Relaxed structures from a DFT study of these cases:
- Al on Si's site with added H near the interface of nitrided SiO2 on the polar faces of 4H-SiC
- Al on Si's site near the interface of nitrided SiO2 on the polar faces of 4H-SiC

They can include metastable forms and reference structures, such as a clean host or a free molecule. Learned potentials proposed many of the starting structures, and made any amorphous part.

A periodic cell (C83H4N13O62Si122, charge +1), relaxed in r2SCAN:
284
Lattice="11.0972 0 0 -0.4268 11.089 0 -0.4669 -0.38 26.8402" pbc="T T T"
C 7.987 0.7 0.54
C 2.028 2.058 0.704
C 6.346 6.507 0.739
C 3.288 7.283 0.679
C 0.206 7.944 0.672
C 10.131 2.937 0.789
N 5.009 1.375 0.913
C 1.217 5.053 0.852
N 8.373 8.783 0.877
N 5.409 9.564 0.855
N 2.451 10.245 0.936
N 10.544 10.968 0.889
N 7.098 3.602 0.968
N 4.198 4.278 0.962
N 9.248 5.818 0.998
Si 5.035 7.846 1.248
Si 7.106 10.008 1.24
Si 1.577 0.327 1.336
Si 9.729 1.134 1.297
Si 6.685 1.898 1.342
Si 3.759 2.584 1.347
Si 1.996 8.548 1.307
Si 10.042 9.287 1.272
Si 4.145 10.759 1.337
Si 0.764 3.327 1.414
Si 8.779 4.129 1.421
Si 5.846 4.771 1.423
Si 2.95 5.505 1.401
Si -0.162 6.241 1.442
Si 8.05 7.071 1.39
C 1.581 0.383 3.232
C 9.686 1.13 3.209
C 6.713 1.853 3.239
C 3.717 2.586 3.25
C 5.006 7.763 3.173
C 1.997 8.492 3.229
C 10.12 9.234 3.192
C 7.131 10.025 3.179
C 4.15 10.738 3.23
C 0.747 3.33 3.287
C 8.833 4.083 3.294
C 5.859 4.823 3.294
C 2.891 5.55 3.274
C -0.125 6.278 3.298
C 7.984 7.052 3.27
Si 1.587 6.748 3.848
Si 6.708 8.293 3.848
Si 3.748 9.01 3.802
Si 0.704 9.755 3.816
Si 8.837 10.486 3.838
Si 6.283 0.139 3.871
Si 3.291 0.868 3.877
Si 0.3 1.603 3.878
Si 8.409 2.349 3.885
Si 5.43 3.085 3.892
Si 2.457 3.818 3.903
Si 10.546 4.553 3.916
Si 7.56 5.323 3.914
Si 4.59 6.056 3.889
Si 9.69 7.533 3.892
C 3.749 9.007 5.731
C 0.72 9.742 5.731
C 6.276 0.133 5.78
C 3.294 0.87 5.779
C 0.305 1.6 5.777
C 8.416 2.346 5.782
C 5.435 3.09 5.785
C 2.45 3.829 5.791
C 10.552 4.568 5.801
C 7.56 5.321 5.798
C 4.583 6.059 5.782
C 1.585 6.754 5.761
C 9.69 7.532 5.785
C 6.699 8.279 5.763
C 8.842 10.474 5.753
Si 2.036 8.486 6
Si 1.593 0.378 6.399
Si 9.693 1.106 6.397
Si 6.71 1.858 6.416
Si 3.732 2.599 6.41
Si 0.738 3.333 6.409
Si 8.834 4.08 6.407
Si 5.857 4.818 6.418
Si 2.89 5.547 6.409
Si -0.14 6.302 6.415
Si 7.978 7.044 6.416
Si 5.01 7.769 6.411
Si 10.109 9.245 6.411
Si 7.13 9.995 6.406
Si 4.142 10.74 6.415
H 1.581 8.921 7.561
C 1.587 0.359 8.286
C 9.691 1.103 8.277
C 6.706 1.863 8.306
C 3.731 2.605 8.291
C 0.735 3.339 8.289
C 8.826 4.088 8.28
C 5.845 4.824 8.308
C 2.871 5.567 8.287
C -0.133 6.314 8.294
C 7.979 7.047 8.311
C 4.987 7.784 8.301
C 10.124 9.257 8.312
C 7.124 9.996 8.301
C 4.133 10.727 8.317
C 1.975 8.539 8.52
Si 7.986 0.631 8.942
Si 5 1.374 8.948
Si 2.031 2.086 8.897
Si 10.091 2.838 8.875
Si 7.129 3.594 8.942
Si 1.159 5.095 8.902
Si 9.26 5.801 8.941
Si 6.271 6.547 8.948
Si 8.405 8.776 8.948
Si -0.118 -0.103 8.951
Si 4.144 4.328 8.953
Si 3.303 7.265 8.962
Si 0.234 8.004 9.041
Si 5.42 9.501 8.957
Si 2.444 10.294 9.044
C 10.083 2.84 10.724
C 7.985 0.638 10.838
C 4.99 1.373 10.842
C 2.039 2.075 10.758
C 7.134 3.603 10.835
C 1.159 5.114 10.762
C 9.266 5.804 10.843
C 6.268 6.552 10.842
C 8.409 8.786 10.842
C -0.11 -0.094 10.856
C 4.141 4.336 10.86
C 3.27 7.281 10.865
C 0.257 8.016 10.917
C 5.408 9.492 10.856
C 2.424 10.254 10.922
Si 0.726 3.34 11.17
Si 1.581 0.412 11.541
Si 9.705 1.15 11.454
Si 6.698 1.88 11.456
Si 3.701 2.607 11.477
Si 8.86 4.067 11.453
Si 5.861 4.828 11.49
Si 2.838 5.546 11.504
Si -0.132 6.27 11.526
Si 7.984 7.053 11.451
Si 4.982 7.76 11.507
Si 1.977 8.504 11.52
Si 10.103 9.291 11.513
Si 7.115 10.007 11.472
Si 4.146 10.74 11.499
C 0.729 3.335 12.894
C 6.681 1.891 13.323
C 7.994 7.065 13.313
C 9.721 1.178 13.351
C 3.685 2.618 13.384
C 8.897 4.056 13.37
C 5.9 4.839 13.401
C 2.821 5.511 13.439
C 4.963 7.73 13.425
C 1.965 8.492 13.395
C 10.106 9.322 13.413
C 7.107 10.016 13.357
C 4.139 10.721 13.38
C 1.587 0.427 13.52
C -0.134 6.254 13.469
Si 0.352 1.847 13.925
Si 8.402 2.366 13.945
Si 2.209 3.743 13.908
Si -0.379 4.387 13.928
Si 7.658 5.338 13.941
Si 6.256 0.169 13.973
Si 3.332 0.898 14.033
Si 5.42 3.136 14.007
Si 9.67 7.59 13.982
Si 6.695 8.27 13.988
Si 3.683 8.991 13.954
Si 8.799 10.563 13.971
Si 4.548 5.97 14.07
Si 1.564 6.738 14.107
Si 0.714 9.752 14.1
C 0.732 3.307 15.217
H 6.703 8.261 15.469
O 8.388 2.203 15.583
O 7.949 5.461 15.553
O 3.487 8.95 15.575
O 8.55 10.75 15.603
N 6.302 0.421 15.712
O 3.637 0.981 15.654
O 4.549 5.689 15.708
N 9.498 7.785 15.689
N 5.375 3.115 15.764
N 0.735 9.434 15.842
N 1.635 6.803 15.88
Si 7.923 0.767 16.221
Si 5.058 1.477 16.317
H 0.718 3.281 16.306
Si 2.135 8.445 16.321
Si 8.985 6.325 16.452
Si 5.009 4.506 16.749
O 10.359 5.451 16.708
Si -0.627 8.783 16.723
Si 0.611 6.26 17.195
O 6.125 5.179 17.724
O 0.029 7.689 17.741
O 7.917 0.882 17.797
O 3.91 3.941 17.841
O 8.227 6.775 17.774
O 2.596 8.427 17.844
O 9.75 9.697 17.845
O 4.911 1.531 17.931
Si 6.875 6.353 18.542
O 1.165 5.658 18.615
O 5.957 7.68 18.701
O 0.29 0.651 18.834
Si 3.997 2.604 18.771
O 2.519 1.997 18.988
Si 10.011 10.478 19.233
Si 7.623 0.392 19.302
O 6.033 10.344 19.343
Si 2.474 8.858 19.383
O 2.083 10.426 19.395
Si 1.727 0.744 19.585
O 9.009 -0.226 19.813
Si 5.54 8.839 19.757
O 7.435 5.807 19.949
Si 0.687 6.376 20.033
O 3.952 8.777 20.018
O 10.146 6.217 20.122
O 1.435 7.836 20.109
O 7.407 1.741 20.161
O 4.636 2.832 20.229
O -0.376 9.804 20.565
Si 8.809 5.524 20.759
O 8.932 3.897 20.883
O 1.412 0.864 21.186
O 6.237 8.441 21.154
Si 7.925 2.714 21.36
O 1.2 5.641 21.389
Si 5.134 2.623 21.748
Si 0.209 10.666 21.834
O 6.554 3.385 21.932
O 5.431 1.074 22.151
O 8.579 6.154 22.222
O 7.585 10.433 22.168
O 8.664 1.838 22.512
Si 6.603 9.207 22.511
O 10.527 0.027 22.786
O 3.986 3.123 22.756
O 1.266 9.894 22.796
Si 8.974 0.325 23.004
Si 1.301 5.779 22.989
O 5.3 9.806 23.252
O 2.362 6.916 23.435
Si 5.274 0.237 23.526
Si 7.728 6.619 23.489
O 7.336 8.173 23.471
O 1.828 4.373 23.56
O 6.392 5.714 23.654
O -0.092 6.134 23.723
O 3.715 0.226 23.873
Si 3.186 3.662 24.037
Si 2.036 10.351 24.152
O 8.627 0.011 24.575
O 4.593 7.317 24.726
O 6.135 0.866 24.773
O 4.199 4.681 24.786
Si 5.3 5.857 24.822
O 8.632 6.527 24.809
Si 2.993 7.521 24.782
O 2.572 9.054 24.934
O 1.504 0.123 25.126
O 2.652 2.532 25.069
Si 10.126 6.049 25.076
O -0.056 2.153 25.199
O 8.263 2.371 25.348
Si 7.597 0.866 25.499
O 9.989 4.468 25.455
Si 1.423 1.649 25.662
Si 9.733 2.909 25.804
O 2.509 6.698 26.11
O -0.288 7.141 26.109
O 6.148 5.841 26.198
H 0.791 4.673 26.601

A periodic cell (C83H4N13O62Si122, charge +1), relaxed in r2SCAN:
284
Lattice="11.0972 0 0 -0.4268 11.089 0 -0.4669 -0.38 26.8402" pbc="T T T"
C 7.986 0.701 0.542
C 2.024 2.05 0.723
C 6.342 6.511 0.748
C 3.284 7.285 0.694
C 0.206 7.945 0.685
C 10.129 2.938 0.795
N 5.005 1.375 0.924
C 1.216 5.054 0.863
N 8.377 8.786 0.893
N 5.405 9.565 0.864
N 10.543 10.967 0.907
N 7.095 3.605 0.972
N 4.193 4.279 0.973
N 9.25 5.821 1.008
N 2.448 10.246 0.951
Si 7.102 10.01 1.244
Si 9.725 1.137 1.301
Si 6.682 1.901 1.345
Si 5.029 7.849 1.265
Si 1.992 8.548 1.326
Si 10.046 9.286 1.288
Si 1.574 0.317 1.363
Si 3.756 2.584 1.358
Si 0.762 3.328 1.422
Si 8.776 4.132 1.425
Si 5.842 4.774 1.429
Si 2.946 5.509 1.419
Si 8.048 7.072 1.396
Si 4.141 10.758 1.354
Si -0.159 6.244 1.458
C 9.682 1.135 3.212
C 6.709 1.856 3.241
C 4.996 7.769 3.189
C 1.993 8.492 3.243
C 10.121 9.234 3.224
C 7.126 10.028 3.18
C 4.143 10.732 3.247
C 1.573 0.359 3.281
C 3.712 2.587 3.258
C 0.746 3.33 3.292
C 8.831 4.087 3.296
C 5.855 4.826 3.299
C 2.885 5.558 3.291
C -0.119 6.284 3.315
C 7.978 7.054 3.274
Si 3.724 9.005 3.848
Si 0.715 9.713 3.848
Si 8.826 10.494 3.831
Si 6.277 0.143 3.873
Si 3.294 0.869 3.891
Si 0.294 1.607 3.884
Si 8.404 2.356 3.886
Si 5.427 3.089 3.896
Si 2.454 3.824 3.909
Si 10.546 4.557 3.919
Si 7.555 5.325 3.916
Si 4.586 6.06 3.899
Si 1.594 6.772 3.897
Si 9.683 7.526 3.894
Si 6.7 8.296 3.851
C 8.808 10.504 5.741
C 6.272 0.146 5.777
C 3.302 0.884 5.785
C 0.293 1.624 5.776
C 8.412 2.358 5.782
C 5.436 3.098 5.787
C 2.449 3.834 5.795
C 10.549 4.58 5.8
C 7.558 5.325 5.799
C 4.585 6.064 5.79
C 1.594 6.784 5.79
C 9.685 7.534 5.784
C 6.703 8.285 5.765
C 3.747 9.01 5.759
C 0.736 9.769 5.817
Si 1.6 0.45 6.405
Si 9.684 1.128 6.4
Si 6.708 1.867 6.418
Si 3.738 2.611 6.415
Si 0.735 3.351 6.412
Si 8.834 4.089 6.409
Si 5.855 4.824 6.423
Si 2.888 5.551 6.418
Si -0.126 6.306 6.416
Si 7.97 7.042 6.42
Si 5.018 7.775 6.42
Si 2.126 8.44 6.415
Si 9.98 9.249 6.402
Si 7.106 10.006 6.409
Si 4.149 10.742 6.418
H 0.645 9.437 6.877
C 1.586 0.372 8.276
C 9.688 1.111 8.273
C 6.708 1.867 8.306
C 3.735 2.607 8.291
C 0.737 3.342 8.289
C 8.829 4.093 8.28
C 5.85 4.824 8.31
C 2.881 5.563 8.294
C -0.131 6.31 8.287
C 7.982 7.047 8.31
C 4.997 7.78 8.309
C 2.015 8.512 8.306
C 10.113 9.265 8.29
C 7.126 9.999 8.299
C 4.144 10.731 8.309
Si -0.121 -0.092 8.939
Si 7.984 0.635 8.941
Si 5.001 1.373 8.946
Si 2.038 2.09 8.899
Si 10.094 2.845 8.874
Si 7.133 3.596 8.943
Si 1.167 5.097 8.898
Si 9.267 5.806 8.94
Si 8.402 8.772 8.95
Si 4.149 4.329 8.957
Si 6.274 6.546 8.952
Si 3.299 7.274 8.967
Si 0.29 8.013 8.957
Si 5.422 9.498 8.954
Si 2.44 10.245 8.959
C 10.088 2.84 10.72
C -0.108 -0.093 10.838
C 7.989 0.637 10.834
C 4.994 1.371 10.837
C 2.046 2.073 10.754
C 7.14 3.602 10.834
C 1.167 5.111 10.755
C 9.274 5.806 10.838
C 6.277 6.549 10.844
C 8.416 8.783 10.836
C 5.415 9.488 10.849
C 4.149 4.332 10.861
C 3.282 7.275 10.866
C 0.282 8.024 10.856
C 2.425 10.233 10.863
Si 0.733 3.339 11.164
Si 9.71 1.149 11.446
Si 8.867 4.068 11.45
Si 7.991 7.051 11.448
Si 1.591 0.4 11.511
Si 6.701 1.878 11.452
Si 3.707 2.605 11.474
Si 5.867 4.825 11.491
Si 2.847 5.543 11.502
Si -0.119 6.28 11.499
Si 4.989 7.756 11.505
Si 1.987 8.501 11.495
Si 10.119 9.286 11.485
Si 7.12 10.005 11.466
Si 4.143 10.732 11.472
C 0.736 3.334 12.887
C 9.728 1.175 13.341
C 6.686 1.889 13.318
C 8 7.063 13.309
C 7.112 10.013 13.349
C 3.69 2.616 13.379
C 8.903 4.055 13.366
C 5.906 4.836 13.401
C 2.827 5.508 13.435
C -0.126 6.259 13.449
C 4.97 7.728 13.422
C 1.969 8.491 13.375
C 10.114 9.317 13.39
C 4.139 10.717 13.358
C 1.594 0.421 13.497
Si 0.36 1.844 13.911
Si 8.408 2.363 13.938
Si 2.215 3.741 13.903
Si -0.372 4.388 13.916
Si 7.664 5.336 13.937
Si 3.685 8.989 13.939
Si 6.257 0.165 13.959
Si 3.336 0.893 14.018
Si 5.425 3.132 14.004
Si 9.678 7.589 13.969
Si 6.7 8.268 13.984
Si 8.806 10.558 13.956
Si 4.554 5.968 14.068
Si 1.57 6.739 14.095
Si 0.72 9.749 14.082
C 0.738 3.304 15.208
O 7.954 5.461 15.549
H 6.711 8.261 15.464
O 3.641 0.973 15.641
O 8.393 2.195 15.576
O 3.487 8.952 15.56
O 8.557 10.743 15.589
N 6.303 0.414 15.701
O 4.553 5.685 15.705
N 9.504 7.786 15.678
N 5.378 3.109 15.761
N 0.738 9.436 15.826
N 1.638 6.805 15.87
Si 7.926 0.758 16.209
Si 5.059 1.47 16.309
H 0.723 3.278 16.297
Si 2.137 8.448 16.309
Si 8.99 6.329 16.444
Si 5.016 4.502 16.746
O 10.364 5.454 16.7
Si -0.622 8.787 16.711
Si 0.616 6.264 17.188
O 6.132 5.177 17.719
O 0.034 7.693 17.73
O 7.919 0.871 17.787
O 3.918 3.937 17.841
O 8.231 6.778 17.767
O 2.597 8.432 17.833
O 9.757 9.7 17.836
O 4.909 1.524 17.924
Si 6.88 6.354 18.535
O 1.165 5.661 18.611
O 5.96 7.679 18.697
O 0.286 0.654 18.835
Si 3.998 2.597 18.767
O 2.517 1.996 18.979
Si 10.012 10.476 19.228
Si 7.623 0.387 19.293
O 6.031 10.342 19.337
Si 2.473 8.859 19.373
O 2.081 10.427 19.387
Si 1.725 0.745 19.581
O 9.007 -0.236 19.805
Si 5.539 8.837 19.751
O 7.439 5.811 19.944
Si 0.688 6.377 20.031
O 3.951 8.775 20.009
O 10.147 6.216 20.122
O 1.435 7.838 20.101
O 7.409 1.737 20.152
O 4.629 2.819 20.229
O -0.375 9.806 20.563
Si 8.809 5.522 20.757
O 8.93 3.895 20.877
O 1.416 0.864 21.183
O 6.232 8.442 21.151
Si 7.921 2.711 21.353
O 1.2 5.648 21.393
Si 5.13 2.617 21.748
Si 0.21 10.668 21.832
O 6.55 3.382 21.924
O 5.431 1.069 22.153
O 8.577 6.145 22.223
O 7.588 10.428 22.167
O 8.658 1.836 22.508
Si 6.602 9.204 22.509
O 10.527 0.033 22.782
O 3.986 3.115 22.764
O 1.263 9.897 22.799
Si 8.973 0.325 23.001
Si 1.299 5.777 22.994
O 5.303 9.804 23.256
O 2.359 6.913 23.445
Si 5.274 0.234 23.529
Si 7.727 6.614 23.491
O 7.335 8.167 23.466
O 1.828 4.369 23.559
O 6.391 5.71 23.661
O -0.091 6.132 23.733
O 3.715 0.224 23.878
Si 3.184 3.658 24.043
Si 2.034 10.351 24.156
O 8.626 0.012 24.574
O 4.589 7.316 24.73
O 6.134 0.866 24.776
O 4.196 4.679 24.791
Si 5.297 5.857 24.828
O 8.632 6.528 24.811
Si 2.99 7.521 24.792
O 2.568 9.054 24.939
O 1.504 0.121 25.133
O 2.648 2.533 25.083
Si 10.125 6.05 25.084
O -0.055 2.152 25.212
O 8.264 2.372 25.351
Si 7.597 0.867 25.499
O 9.988 4.469 25.464
Si 1.423 1.644 25.676
Si 9.732 2.91 25.811
O 2.507 6.702 26.124
O -0.294 7.144 26.121
O 6.142 5.846 26.205
H 0.792 4.679 26.613

A periodic cell (C83H4N13O62Si122, charge +1), relaxed in r2SCAN:
284
Lattice="11.0972 0 0 -0.4268 11.089 0 -0.4669 -0.38 26.8402" pbc="T T T"
C 7.985 0.707 0.541
C 2.027 2.066 0.709
C 3.287 7.294 0.688
C 0.208 7.955 0.679
C 10.129 2.946 0.791
C 6.343 6.52 0.75
N 5.006 1.384 0.921
C 1.217 5.066 0.859
N 8.375 8.793 0.886
N 5.407 9.572 0.863
N 2.45 10.257 0.942
N 10.544 10.977 0.897
N 7.095 3.613 0.972
N 4.194 4.292 0.97
N 9.251 5.829 1.008
Si 7.105 10.015 1.245
Si 1.577 0.332 1.344
Si 9.726 1.143 1.294
Si 6.683 1.908 1.343
Si 3.759 2.597 1.346
Si 5.029 7.857 1.269
Si 1.995 8.556 1.32
Si 10.046 9.294 1.284
Si 4.143 10.764 1.348
Si 0.764 3.341 1.411
Si 8.777 4.141 1.423
Si 5.844 4.784 1.429
Si 2.946 5.522 1.418
Si 8.05 7.082 1.398
Si -0.158 6.256 1.458
C 1.579 0.387 3.25
C 9.679 1.139 3.205
C 6.71 1.861 3.241
C 3.716 2.602 3.25
C 4.995 7.778 3.193
C 1.995 8.502 3.224
C 10.124 9.244 3.206
C 7.13 10.033 3.183
C 4.147 10.737 3.242
C 0.746 3.345 3.284
C 8.832 4.093 3.296
C 5.857 4.835 3.299
C 2.884 5.57 3.291
C -0.118 6.295 3.314
C 7.982 7.063 3.277
Si 0.288 1.622 3.849
Si 0.721 9.736 3.846
Si 8.836 10.492 3.837
Si 6.28 0.145 3.873
Si 3.303 0.88 3.858
Si 8.406 2.36 3.884
Si 5.431 3.097 3.89
Si 2.455 3.837 3.901
Si 10.545 4.571 3.914
Si 7.558 5.334 3.917
Si 4.585 6.069 3.899
Si 1.592 6.791 3.901
Si 9.69 7.543 3.9
Si 6.7 8.302 3.855
Si 3.714 9.009 3.854
C 6.274 0.141 5.782
C 3.312 0.889 5.771
C 0.282 1.635 5.759
C 8.413 2.353 5.784
C 5.438 3.099 5.783
C 2.449 3.841 5.79
C 10.548 4.579 5.798
C 7.561 5.328 5.801
C 4.582 6.067 5.79
C 1.588 6.799 5.798
C 9.692 7.545 5.792
C 6.697 8.285 5.769
C 3.715 9.007 5.769
C 0.73 9.752 5.764
C 8.834 10.485 5.751
Si 1.591 0.434 6.189
Si 9.677 1.109 6.394
Si 6.707 1.862 6.414
Si 3.739 2.62 6.4
Si 0.735 3.358 6.398
Si 8.833 4.088 6.405
Si 5.856 4.829 6.418
Si 2.88 5.57 6.411
Si -0.127 6.311 6.41
Si 7.98 7.052 6.417
Si 5 7.784 6.416
Si 2.023 8.512 6.417
Si 10.105 9.264 6.407
Si 7.126 9.998 6.405
Si 4.148 10.723 6.413
H 1.008 10.56 7.622
C 1.569 0.308 8.34
C 9.685 1.103 8.278
C 6.705 1.861 8.306
C 3.734 2.592 8.279
C 0.735 3.322 8.278
C 8.829 4.087 8.279
C 5.848 4.816 8.308
C 2.878 5.557 8.292
C -0.13 6.306 8.289
C 7.982 7.041 8.312
C 4.994 7.774 8.311
C 2.011 8.515 8.328
C 10.12 9.261 8.312
C 7.129 9.992 8.302
C 4.144 10.724 8.316
Si 7.977 0.627 8.943
Si 5.004 1.362 8.947
Si 2.044 2.096 8.868
Si 10.087 2.836 8.874
Si 7.132 3.591 8.941
Si 1.166 5.091 8.895
Si 9.268 5.802 8.938
Si 6.273 6.541 8.949
Si 8.407 8.763 8.947
Si 10.914 -0.115 9
Si 4.146 4.325 8.95
Si 3.294 7.268 8.963
Si 0.293 8.014 8.967
Si 5.43 9.486 8.955
Si 2.492 10.195 9.034
C 2.037 2.043 10.726
C 10.083 2.828 10.721
C 7.987 0.627 10.839
C 4.994 1.357 10.839
C 7.138 3.591 10.834
C 1.165 5.095 10.753
C 9.272 5.795 10.839
C 6.274 6.537 10.843
C 8.414 8.771 10.84
C -0.12 -0.106 10.873
C 4.144 4.316 10.856
C 3.28 7.26 10.868
C 0.281 8.012 10.871
C 5.416 9.477 10.854
C 2.433 10.216 10.905
Si 0.729 3.323 11.156
Si 8.864 4.059 11.449
Si 7.989 7.039 11.45
Si 1.587 0.383 11.526
Si 9.7 1.143 11.464
Si 6.7 1.869 11.455
Si 3.704 2.588 11.466
Si 5.864 4.814 11.488
Si 2.845 5.529 11.5
Si -0.121 6.266 11.502
Si 4.988 7.743 11.507
Si 1.986 8.476 11.515
Si 10.113 9.265 11.503
Si 7.121 9.992 11.471
Si 4.154 10.72 11.492
C 0.74 3.313 12.88
C 6.685 1.877 13.321
C 7.999 7.05 13.312
C 9.724 1.165 13.354
C 3.687 2.599 13.372
C 8.903 4.043 13.366
C 5.904 4.824 13.399
C 2.826 5.493 13.435
C 4.97 7.715 13.424
C 1.97 8.474 13.389
C 10.113 9.303 13.404
C 7.112 10.002 13.355
C 4.142 10.704 13.372
C 1.593 0.407 13.504
C -0.126 6.243 13.452
Si 0.359 1.83 13.915
Si 8.405 2.354 13.945
Si 2.216 3.726 13.899
Si -0.371 4.373 13.91
Si 7.663 5.324 13.939
Si 3.687 8.974 13.949
Si 6.26 0.154 13.969
Si 3.337 0.88 14.024
Si 5.422 3.121 14.002
Si 9.677 7.572 13.977
Si 6.7 8.255 13.988
Si 8.804 10.546 13.967
Si 4.553 5.955 14.067
Si 1.569 6.721 14.102
Si 0.719 9.732 14.092
C 0.738 3.292 15.203
H 6.71 8.248 15.468
O 3.639 0.966 15.645
O 8.389 2.19 15.583
O 7.953 5.445 15.551
O 3.489 8.936 15.57
O 8.554 10.736 15.599
N 6.304 0.408 15.708
O 4.552 5.677 15.704
N 9.504 7.77 15.684
N 5.372 3.101 15.759
N 0.739 9.42 15.834
N 1.636 6.787 15.875
Si 7.925 0.753 16.218
Si 5.058 1.463 16.312
H 0.722 3.269 16.292
Si 2.137 8.429 16.315
Si 8.988 6.312 16.45
Si 5.011 4.495 16.747
O 10.362 5.436 16.706
Si -0.623 8.771 16.718
Si 0.614 6.246 17.194
O 6.125 5.17 17.721
O 0.032 7.677 17.735
O 7.918 0.869 17.794
O 3.911 3.93 17.837
O 8.226 6.766 17.768
O 2.598 8.409 17.839
O 9.758 9.686 17.84
O 4.909 1.52 17.926
Si 6.874 6.346 18.539
O 1.163 5.647 18.617
O 5.956 7.673 18.699
O 0.279 0.647 18.836
Si 3.993 2.592 18.766
O 2.513 1.986 18.973
Si 10.009 10.467 19.232
Si 7.62 0.381 19.298
O 6.025 10.338 19.337
Si 2.47 8.849 19.375
O 2.073 10.416 19.374
Si 1.722 0.735 19.577
O 9.002 -0.25 19.806
Si 5.536 8.833 19.753
O 7.434 5.805 19.947
Si 0.684 6.369 20.035
O 3.947 8.772 20.012
O 10.143 6.211 20.122
O 1.431 7.83 20.104
O 7.409 1.731 20.155
O 4.625 2.817 20.226
O -0.377 9.8 20.567
Si 8.806 5.519 20.76
O 8.928 3.891 20.877
O 1.421 0.855 21.179
O 6.232 8.441 21.152
Si 7.919 2.71 21.355
O 1.197 5.641 21.395
Si 5.127 2.62 21.747
Si 0.209 10.665 21.834
O 6.547 3.384 21.918
O 5.427 1.073 22.154
O 8.576 6.143 22.224
O 7.587 10.43 22.168
O 8.654 1.838 22.511
Si 6.602 9.205 22.51
O 10.526 0.038 22.779
O 3.983 3.126 22.756
O 1.26 9.895 22.803
Si 8.971 0.326 23.003
Si 1.297 5.781 22.996
O 5.302 9.806 23.254
O 2.357 6.919 23.44
Si 5.272 0.236 23.53
Si 7.728 6.615 23.493
O 7.335 8.168 23.465
O 1.828 4.376 23.566
O 6.395 5.709 23.663
O -0.094 6.137 23.729
O 3.713 0.224 23.877
Si 3.186 3.665 24.041
Si 2.032 10.353 24.158
O 8.626 0.014 24.575
O 4.591 7.321 24.715
O 6.134 0.869 24.774
O 4.2 4.682 24.79
Si 5.299 5.862 24.828
O 8.633 6.534 24.813
Si 2.992 7.524 24.787
O 2.567 9.056 24.941
O 1.502 0.128 25.13
O 2.653 2.534 25.073
Si 10.126 6.056 25.084
O -0.056 2.16 25.203
O 8.263 2.375 25.347
Si 7.596 0.871 25.499
O 9.986 4.475 25.461
Si 1.422 1.654 25.667
Si 9.732 2.916 25.807
O 2.519 6.699 26.117
O -0.288 7.15 26.115
O 6.14 5.858 26.206
H 0.795 4.695 26.609
